Relaxed structures: Hf6GaSb2

In Hf6GaSb2, one Sb atom in 6 was replaced by As, Pb or Bi. All runs used one cell of 27 atoms, in which the atoms and the lattice relaxed.

Hf6GaSb2 (started in P-62m), relaxed in r2SCAN+rVV10:
{"group": "P31m", "cell": {"a": 7.49, "c": 3.867}, "sites": [["Ga", "1a", 0, 0, 0], ["Hf", "3c", 0, 0.4001, 0.9999], ["Hf", "3c", 0, 0.7565, 0.5001], ["Sb", "2b", "1/3", "2/3", 0.5001]]}

As substituting for Sb in Hf6GaSb2 (P-62m), 1 in 6, relaxed in r2SCAN:
{"group": "R3", "cell": {"a": 12.94, "c": 11.618}, "sites": [["As", "3a", 0, 0, 0.1665], ["Ga", "9b", 0.0008, 0.6686, 0.9999], ["Hf", "9b", 0.0644, 0.1954, 0.0028], ["Hf", "9b", 0.0649, 0.1956, 0.331], ["Hf", "9b", 0.0674, 0.2013, 0.6666], ["Hf", "9b", 0.1618, 0.7473, 0.499], ["Hf", "9b", 0.1623, 0.7484, 0.1672], ["Hf", "9b", 0.1655, 0.7454, 0.8336], ["Sb", "3a", 0, 0, 0.501], ["Sb", "3a", 0, 0, 0.8324], ["Sb", "9b", 0.0003, 0.3327, 0.8334]]}

As substituting for Sb in Hf6GaSb2 (P-62m), 1 in 6, relaxed in PBEsol:
{"group": "R3", "cell": {"a": 12.876, "c": 11.456}, "sites": [["As", "3a", 0, 0, 0.1665], ["Ga", "9b", 0.0011, 0.669, 0.9999], ["Hf", "9b", 0.0642, 0.1952, 0.0029], ["Hf", "9b", 0.0646, 0.1953, 0.3308], ["Hf", "9b", 0.0674, 0.2013, 0.6666], ["Hf", "9b", 0.1628, 0.7479, 0.4988], ["Hf", "9b", 0.1633, 0.7489, 0.1674], ["Hf", "9b", 0.1666, 0.7458, 0.8336], ["Sb", "3a", 0, 0, 0.5011], ["Sb", "3a", 0, 0, 0.8322], ["Sb", "9b", 0.0003, 0.3326, 0.8334]]}

As substituting for Sb in Hf6GaSb2 (P-62m), 1 in 6, relaxed in r2SCAN+rVV10:
{"group": "R3", "cell": {"a": 12.906, "c": 11.551}, "sites": [["As", "3a", 0, 0, 0.1665], ["Ga", "9b", 0.0006, 0.6684, 0.9999], ["Hf", "9b", 0.0643, 0.1954, 0.0028], ["Hf", "9b", 0.0648, 0.1956, 0.3309], ["Hf", "9b", 0.0671, 0.2011, 0.6666], ["Hf", "9b", 0.1621, 0.7475, 0.4991], ["Hf", "9b", 0.1626, 0.7485, 0.167], ["Hf", "9b", 0.1657, 0.7455, 0.8337], ["Sb", "3a", 0, 0, 0.501], ["Sb", "3a", 0, 0, 0.8324], ["Sb", "9b", 0.0003, 0.3327, 0.8334]]}

As substituting for Sb in Hf6GaSb2 (P-62m), 1 in 6, relaxed in HSE06:
{"group": "R3", "cell": {"a": 12.934, "c": 11.68}, "sites": [["As", "3a", 0, 0, 0.8332], ["Ga", "9b", 0.0005, 0.6682, 0.6666], ["Hf", "9b", 0.0642, 0.1955, 0.6693], ["Hf", "9b", 0.0647, 0.1957, 0.9977], ["Hf", "9b", 0.0667, 0.2009, 0.3333], ["Hf", "9b", 0.1615, 0.7471, 0.1659], ["Hf", "9b", 0.162, 0.7482, 0.8336], ["Hf", "9b", 0.1649, 0.7452, 0.5003], ["Sb", "3a", 0, 0, 0.1677], ["Sb", "3a", 0, 0, 0.499], ["Sb", "9b", 0.0003, 0.3327, 0.5001]]}

Pb substituting for Sb in Hf6GaSb2 (P-62m), 1 in 6, relaxed in r2SCAN:
{"group": "R3", "cell": {"a": 13.064, "c": 11.617}, "sites": [["Ga", "9b", 0.0007, 0.6671, 0], ["Hf", "9b", 0.0667, 0.1996, 0.3335], ["Hf", "9b", 0.068, 0.2022, 0.001], ["Hf", "9b", 0.0681, 0.2022, 0.6657], ["Hf", "9b", 0.1615, 0.7477, 0.4998], ["Hf", "9b", 0.1624, 0.7474, 0.8328], ["Hf", "9b", 0.1626, 0.7479, 0.1671], ["Pb", "3a", 0, 0, 0.8333], ["Sb", "3a", 0, 0, 0.1659], ["Sb", "3a", 0, 0, 0.5008], ["Sb", "9b", 0.0002, 0.3337, 0.5]]}

Pb substituting for Sb in Hf6GaSb2 (P-62m), 1 in 6, relaxed in PBEsol:
{"group": "R3", "cell": {"a": 12.995, "c": 11.467}, "sites": [["Ga", "9b", 0.0008, 0.6671, 0.3333], ["Hf", "9b", 0.0668, 0.1996, 0.6668], ["Hf", "9b", 0.0683, 0.2025, 0.3345], ["Hf", "9b", 0.0684, 0.2025, 0.999], ["Hf", "9b", 0.1623, 0.7481, 0.8332], ["Hf", "9b", 0.1633, 0.7479, 0.166], ["Hf", "9b", 0.1635, 0.7484, 0.5005], ["Pb", "3a", 0, 0, 0.1667], ["Sb", "3a", 0, 0, 0.4992], ["Sb", "3a", 0, 0, 0.8343], ["Sb", "9b", 0.0002, 0.3338, 0.8334]]}

Pb substituting for Sb in Hf6GaSb2 (P-62m), 1 in 6, relaxed in r2SCAN+rVV10:
{"group": "R3", "cell": {"a": 13.029, "c": 11.553}, "sites": [["Ga", "9b", 0.0007, 0.6671, 0], ["Hf", "9b", 0.0666, 0.1995, 0.3335], ["Hf", "9b", 0.0679, 0.2022, 0.001], ["Hf", "9b", 0.068, 0.2022, 0.6657], ["Hf", "9b", 0.1618, 0.7478, 0.4998], ["Hf", "9b", 0.1627, 0.7476, 0.8328], ["Hf", "9b", 0.1629, 0.748, 0.1672], ["Pb", "3a", 0, 0, 0.8333], ["Sb", "3a", 0, 0, 0.1659], ["Sb", "3a", 0, 0, 0.5009], ["Sb", "9b", 0.0002, 0.3337, 0.5]]}

Pb substituting for Sb in Hf6GaSb2 (P-62m), 1 in 6, relaxed in HSE06:
{"group": "R3", "cell": {"a": 13.068, "c": 11.657}, "sites": [["Ga", "9b", 0.0007, 0.6672, 0.3333], ["Hf", "9b", 0.0662, 0.1993, 0.6668], ["Hf", "9b", 0.0674, 0.2019, 0.3342], ["Hf", "9b", 0.0675, 0.2019, 0.9991], ["Hf", "9b", 0.1613, 0.7476, 0.8331], ["Hf", "9b", 0.1623, 0.7474, 0.1662], ["Hf", "9b", 0.1625, 0.7478, 0.5006], ["Pb", "3a", 0, 0, 0.1666], ["Sb", "3a", 0, 0, 0.4993], ["Sb", "3a", 0, 0, 0.8341], ["Sb", "9b", 0.0001, 0.3337, 0.8333]]}

Bi substituting for Sb in Hf6GaSb2 (P-62m), 1 in 6, relaxed in r2SCAN:
{"group": "R3", "cell": {"a": 13.03, "c": 11.697}, "sites": [["Bi", "3a", 0, 0, 0.8333], ["Ga", "9b", 0.001, 0.6673, 0], ["Hf", "9b", 0.0667, 0.1998, 0.3334], ["Hf", "9b", 0.0681, 0.2026, 0.0017], ["Hf", "9b", 0.0684, 0.2027, 0.665], ["Hf", "9b", 0.1603, 0.7482, 0.4998], ["Hf", "9b", 0.1618, 0.7473, 0.8329], ["Hf", "9b", 0.1621, 0.7477, 0.1672], ["Sb", "3a", 0, 0, 0.1663], ["Sb", "3a", 0, 0, 0.5003], ["Sb", "9b", 0.0002, 0.3339, 0.5]]}

Bi substituting for Sb in Hf6GaSb2 (P-62m), 1 in 6, relaxed in PBEsol:
{"group": "R3", "cell": {"a": 12.97, "c": 11.526}, "sites": [["Bi", "3a", 0, 0, 0.1667], ["Ga", "9b", 0.0011, 0.6673, 0.3333], ["Hf", "9b", 0.0666, 0.1998, 0.6668], ["Hf", "9b", 0.0681, 0.2026, 0.3351], ["Hf", "9b", 0.0683, 0.2027, 0.9983], ["Hf", "9b", 0.1614, 0.7489, 0.8331], ["Hf", "9b", 0.163, 0.7478, 0.1662], ["Hf", "9b", 0.1632, 0.7483, 0.5006], ["Sb", "3a", 0, 0, 0.4996], ["Sb", "3a", 0, 0, 0.8337], ["Sb", "9b", 0.0002, 0.3339, 0.8333]]}

Bi substituting for Sb in Hf6GaSb2 (P-62m), 1 in 6, relaxed in r2SCAN+rVV10:
{"group": "R3", "cell": {"a": 12.996, "c": 11.63}, "sites": [["Bi", "3a", 0, 0, 0.1667], ["Ga", "9b", 0.001, 0.6672, 0.3333], ["Hf", "9b", 0.0665, 0.1997, 0.6668], ["Hf", "9b", 0.0678, 0.2024, 0.335], ["Hf", "9b", 0.0681, 0.2025, 0.9984], ["Hf", "9b", 0.1607, 0.7484, 0.8331], ["Hf", "9b", 0.1622, 0.7475, 0.1663], ["Hf", "9b", 0.1624, 0.7479, 0.5005], ["Sb", "3a", 0, 0, 0.4996], ["Sb", "3a", 0, 0, 0.8337], ["Sb", "9b", 0.0002, 0.3339, 0.8333]]}

Bi substituting for Sb in Hf6GaSb2 (P-62m), 1 in 6, relaxed in HSE06:
{"group": "R3", "cell": {"a": 13.02, "c": 11.763}, "sites": [["Bi", "3a", 0, 0, 0.8334], ["Ga", "9b", 0.0009, 0.6672, 0], ["Hf", "9b", 0.0664, 0.1997, 0.3334], ["Hf", "9b", 0.0676, 0.2023, 0.0016], ["Hf", "9b", 0.0679, 0.2023, 0.6651], ["Hf", "9b", 0.16, 0.748, 0.4998], ["Hf", "9b", 0.1615, 0.7471, 0.833], ["Hf", "9b", 0.1617, 0.7475, 0.1672], ["Sb", "3a", 0, 0, 0.1663], ["Sb", "3a", 0, 0, 0.5003], ["Sb", "9b", 0.0002, 0.3339, 0.5]]}
